Relaxed structures: I41/amd YSi2(001) on Fm-3m TiN(100)

5 cells of YSi2(001) on 9 of TiN(100), with [120] along [011]; the film is strained by +1.6% and +1.6% in the plane and −2.3% along its normal. The learned potential PET-MAD placed the film on the substrate, for up to three pairs of terminations. DFT then relaxed up to 6 Å on each side of the interface, with the rest of the substrate held and the rest of the film rigid, and the same atoms of each slab alone.

The interface (54 N, 40 Si, 54 Ti and 20 Y atoms), relaxed in r2SCAN+rVV10:
168
Lattice="8.9787 0 0 0 8.9787 0 0 0 40.32" pbc="T T F"
N 0.001 0 7.335
N 2.994 0 7.335
N 5.987 0 7.335
N 0.001 2.993 7.335
N 2.994 2.993 7.335
N 5.987 2.993 7.335
N 0.001 5.985 7.335
N 2.994 5.985 7.335
N 5.987 5.985 7.335
Ti 1.496 1.494 7.517
Ti 4.489 1.494 7.517
Ti 7.482 1.494 7.517
Ti 1.496 4.487 7.517
Ti 4.489 4.487 7.517
Ti 7.482 4.487 7.517
Ti 1.496 7.48 7.517
Ti 4.489 7.48 7.517
Ti 7.482 7.48 7.517
N 1.496 1.495 9.498
N 4.489 1.495 9.498
N 7.482 1.495 9.498
Ti 2.991 2.991 9.518
Ti 5.984 2.991 9.518
Ti 8.976 2.991 9.518
N 1.496 4.488 9.498
N 4.489 4.488 9.498
N 7.482 4.488 9.498
Ti 2.991 5.984 9.518
Ti 5.984 5.984 9.518
Ti 8.976 5.984 9.518
N 1.496 7.481 9.498
N 4.489 7.481 9.498
N 7.482 7.481 9.498
Ti 2.991 8.977 9.518
Ti 5.984 8.977 9.518
Ti 8.976 8.977 9.518
Ti 1.494 1.496 11.598
Ti 4.487 1.496 11.598
Ti 7.48 1.496 11.598
N -0.001 2.992 11.628
N 2.992 2.992 11.628
N 5.985 2.992 11.628
Ti 1.494 4.489 11.598
Ti 4.487 4.489 11.598
Ti 7.48 4.489 11.598
N -0.001 5.984 11.628
N 2.992 5.984 11.628
N 5.985 5.984 11.628
Ti 1.494 7.482 11.598
Ti 4.487 7.482 11.598
Ti 7.48 7.482 11.598
N -0.001 8.977 11.628
N 2.992 8.977 11.628
N 5.985 8.977 11.628
Ti 3 0.006 13.715
Ti 5.977 0.007 13.717
N 1.502 1.497 13.719
N 4.487 1.495 13.723
N 7.473 1.494 13.718
Ti 0.001 2.992 13.732
Ti 2.998 2.984 13.717
Ti 5.974 2.985 13.716
N 1.497 4.489 13.689
N 4.489 4.482 13.721
N 7.481 4.486 13.687
Ti 2.992 5.985 13.732
Ti 5.983 5.984 13.732
Ti 8.977 5.985 13.714
N 1.495 7.483 13.688
N 4.486 7.487 13.721
N 7.478 7.48 13.688
Ti 8.975 8.978 13.733
Ti 1.491 1.504 15.835
Ti 7.486 1.487 15.835
N 0.003 2.998 15.849
Ti 1.522 4.482 15.779
Ti 4.495 4.493 15.846
Ti 7.473 4.458 15.776
N 2.984 5.989 15.85
N 5.991 5.978 15.848
N 8.977 5.984 15.824
Ti 1.504 7.511 15.777
Ti 4.479 7.475 15.845
Ti 7.453 7.485 15.777
N 8.973 8.97 15.847
N 2.992 0.008 15.879
Ti 4.486 1.493 15.855
N 3.002 2.991 15.878
N 5.982 2.981 15.876
N 5.974 8.977 15.876
N 1.453 1.503 17.889
N 7.523 1.487 17.887
Ti 0.036 3.121 17.875
N 1.511 4.512 17.902
N 4.498 4.527 17.896
N 7.504 4.469 17.89
Ti 6.109 5.942 17.879
Ti 2.865 6.025 17.883
Ti 8.977 5.986 17.871
N 4.478 7.441 17.894
N 1.47 7.499 17.897
N 7.465 7.454 17.901
Ti 8.938 8.849 17.871
Ti 2.942 0.028 18.007
N 4.488 1.493 18.047
Ti 3.024 3.042 18.002
Ti 6.034 2.959 17.995
Ti 5.953 8.923 17.995
Si 7.438 1.152 19.753
Si 1.54 1.817 19.759
Si 4.841 4.427 19.77
Si 4.149 7.526 19.769
Si 0.003 5.938 20.491
Y 4.496 1.484 20.641
Y 8.135 3.31 21.529
Y 2.643 5.112 21.508
Y 6.343 6.78 21.504
Y 0.867 8.585 21.506
Si 7.111 0.592 22.34
Si 1.886 2.321 22.346
Si 5.364 4.121 22.353
Si 3.631 7.772 22.353
Si 0.008 5.95 22.734
Si 2.769 0.573 23.64
Si 6.227 2.338 23.641
Si 4.497 5.946 23.647
Si 0.971 4.038 23.699
Si 8.028 7.858 23.697
Y 3.626 3.24 24.837
Y 5.369 8.651 24.83
Y 0.01 1.457 24.857
Y 7.157 5.025 24.873
Y 1.838 6.87 24.874
Si 2.703 0.559 25.993
Si 6.294 2.355 25.993
Si 0.907 4.15 25.993
Si 4.498 5.946 25.993
Si 8.09 7.742 25.993
Si 4.5 1.457 27.19
Si 8.091 3.252 27.19
Si 2.704 5.048 27.19
Si 6.295 6.844 27.19
Si 0.908 8.64 27.19
Y 7.193 0.556 28.306
Y 1.805 2.352 28.306
Y 5.397 4.147 28.306
Y 0.01 5.943 28.306
Y 3.601 7.739 28.306
Si 4.501 1.452 29.483
Si 8.093 3.248 29.483
Si 2.705 5.044 29.483
Si 6.297 6.839 29.483
Si 0.91 8.635 29.483
Si 0.019 1.455 30.696
Si 3.611 3.251 30.696
Si 7.202 5.047 30.696
Si 1.815 6.842 30.696
Si 5.406 8.638 30.696
Y 2.708 0.559 31.898
Y 6.3 2.355 31.898
Y 0.913 4.151 31.898
Y 4.504 5.946 31.898
Y 8.096 7.742 31.898
Si 0.012 1.457 32.975
Si 3.603 3.252 32.975
Si 7.195 5.048 32.975
Si 1.808 6.844 32.975
Si 5.399 8.64 32.975

The strained slab of I41/amd YSi2(001) alone (40 Si and 20 Y atoms), relaxed in r2SCAN+rVV10:
60
Lattice="8.9787 0 0 0 8.9787 0 0 0 25.92" pbc="T T F"
Si 7.195 0.542 6.628
Si 1.808 2.338 6.628
Si 5.399 4.134 6.628
Si 0.012 5.93 6.628
Si 3.603 7.726 6.628
Y 4.502 1.44 7.729
Y 8.093 3.236 7.729
Y 2.706 5.032 7.729
Y 6.297 6.828 7.729
Y 0.91 8.623 7.729
Si 7.196 0.542 8.887
Si 1.808 2.338 8.887
Si 5.4 4.134 8.887
Si 0.013 5.929 8.887
Si 3.604 7.725 8.887
Si 2.705 0.542 10.084
Si 6.297 2.337 10.084
Si 0.91 4.133 10.084
Si 4.501 5.929 10.084
Si 8.093 7.725 10.084
Y 0.012 1.44 11.257
Y 3.603 3.236 11.257
Y 7.194 5.032 11.257
Y 1.807 6.828 11.257
Y 5.399 8.623 11.257
Si 2.705 0.543 12.359
Si 6.297 2.339 12.359
Si 0.91 4.135 12.359
Si 4.501 5.93 12.359
Si 8.093 7.726 12.359
Si 4.502 1.441 13.556
Si 8.094 3.237 13.556
Si 2.707 5.032 13.556
Si 6.298 6.828 13.556
Si 0.911 8.624 13.556
Y 7.195 0.54 14.672
Y 1.808 2.336 14.672
Y 5.399 4.131 14.672
Y 0.012 5.927 14.672
Y 3.604 7.723 14.672
Si 4.504 1.436 15.849
Si 8.095 3.232 15.849
Si 2.708 5.028 15.849
Si 6.299 6.824 15.849
Si 0.912 8.619 15.849
Si 0.022 1.439 17.062
Si 3.613 3.235 17.062
Si 7.205 5.031 17.062
Si 1.818 6.827 17.062
Si 5.409 8.622 17.062
Y 2.711 0.543 18.264
Y 6.303 2.339 18.264
Y 0.915 4.135 18.264
Y 4.507 5.931 18.264
Y 8.098 7.726 18.264
Si 0.014 1.441 19.34
Si 3.606 3.237 19.34
Si 7.197 5.032 19.34
Si 1.81 6.828 19.34
Si 5.402 8.624 19.34
